Relaxed crystal structures

Y2O3 (C2/m), relaxed in HSE06:
{"group": "C2/m", "cell": {"a": 13.939, "b": 3.479, "c": 8.594, "beta": 100.31}, "sites": [["Y", "4i", 0.6354, 0, 0.4878], ["Y", "4i", 0.6908, 0, 0.137], ["Y", "4i", 0.9676, 0, 0.1862], ["O", "4i", 0.1275, 0, 0.2819], ["O", "4i", 0.8254, 0, 0.0303], ["O", "4i", 0.793, 0, 0.3773], ["O", "4i", 0.4707, 0, 0.3427], ["O", "2b", 0, 0.5, 0]]}

La3Y5O12 (Pm), relaxed in HSE06:
{"group": "Pm", "cell": {"a": 6.025, "b": 8.51, "c": 5.806, "beta": 90.01}, "sites": [["Y", "1a", 0.058, 0, 0.977], ["La", "1a", 0.551, 0, 0.5157], ["La", "1b", 0.4507, 0.5, 0.4835], ["La", "1b", 0.9605, 0.5, 0.016], ["Y", "2c", 0.0038, 0.2449, 0.4997], ["Y", "2c", 0.5062, 0.2465, 0.0043], ["O", "1a", 0.4203, 0, 0.1347], ["O", "1a", 0.9414, 0, 0.3442], ["O", "1b", 0.0617, 0.5, 0.6308], ["O", "1b", 0.5657, 0.5, 0.8771], ["O", "2c", 0.3026, 0.1729, 0.7035], ["O", "2c", 0.8193, 0.1717, 0.8184], ["O", "2c", 0.6912, 0.3133, 0.3206], ["O", "2c", 0.2027, 0.3236, 0.1996]]}

Y2O3 (R-3c), relaxed in HSE06:
{"group": "R-3c", "cell": {"a": 5.767, "c": 15.081}, "sites": [["Y", "12c", 0, 0, 0.3579], ["O", "18e", 0.2929, 0, 0.25]]}

LaYO3 (Pnma), relaxed in HSE06:
{"group": "Pnma", "cell": {"a": 6.13, "b": 3.447, "c": 13.419}, "sites": [["La", "4c", 0.1827, 0.25, 0.1922], ["Y", "4c", 0.762, 0.25, 0.5512], ["O", "4c", 0.0294, 0.25, 0.3987], ["O", "4c", 0.861, 0.25, 0.9446], ["O", "4c", 0.6325, 0.25, 0.7133]]}

LaYO3 (Cm), relaxed in HSE06:
{"group": "Cm", "cell": {"a": 14.499, "b": 3.607, "c": 8.937, "beta": 101.39}, "sites": [["La", "2a", 0.6354, 0, 0.4878], ["Y", "2a", 0.3672, 0, 0.5063], ["La", "2a", 0.6894, 0, 0.1328], ["La", "2a", 0.314, 0, 0.8578], ["Y", "2a", 0.9658, 0, 0.1886], ["Y", "2a", 0.028, 0, 0.8143], ["O", "2a", 0.1208, 0, 0.2739], ["O", "2a", 0.8779, 0, 0.7087], ["O", "2a", 0.8292, 0, 0.0334], ["O", "2a", 0.1714, 0, 0.9546], ["O", "2a", 0.8009, 0, 0.379], ["O", "2a", 0.2187, 0, 0.6066], ["O", "2a", 0.4662, 0, 0.3347], ["O", "2a", 0.5295, 0, 0.6635], ["O", "2a", 0.4978, 0, -0.0051]]}

LaYO3 (C2), relaxed in HSE06:
{"group": "C2", "cell": {"a": 15.532, "b": 10.931, "c": 10.991, "beta": 134.94}, "sites": [["La", "2a", 0, 0, 0], ["La", "2a", 0, 0.4957, 0], ["La", "4c", 0.0272, 0.7782, 0.7743], ["La", "4c", 0.034, 0.2783, 0.2876], ["La", "4c", 0.2482, 0.0288, 0.9661], ["Y", "2b", 0, 0.062, 0.5], ["Y", "2b", 0, 0.5598, 0.5], ["Y", "4c", 0.2439, 0.7791, 0.7386], ["Y", "4c", 0.2485, 0.2783, 0.7462], ["Y", "4c", 0.2487, 0.5283, 0.5346], ["O", "4c", 0.1082, 0.9097, 0.6983], ["O", "4c", 0.1137, 0.4115, 0.5219], ["O", "4c", 0.1154, 0.6522, 0.0199], ["O", "4c", 0.1183, 0.1803, 0.7451], ["O", "4c", 0.1214, 0.1502, 0.22], ["O", "4c", 0.122, 0.6719, 0.4854], ["O", "4c", 0.1272, 0.3691, 0.9946], ["O", "4c", 0.1299, 0.8793, 0.2709], ["O", "4c", 0.1472, 0.6393, 0.7693], ["O", "4c", 0.1534, 0.1337, 0.5231], ["O", "4c", 0.1532, 0.9125, 0.0271], ["O", "4c", 0.1587, 0.4184, 0.2931]]}
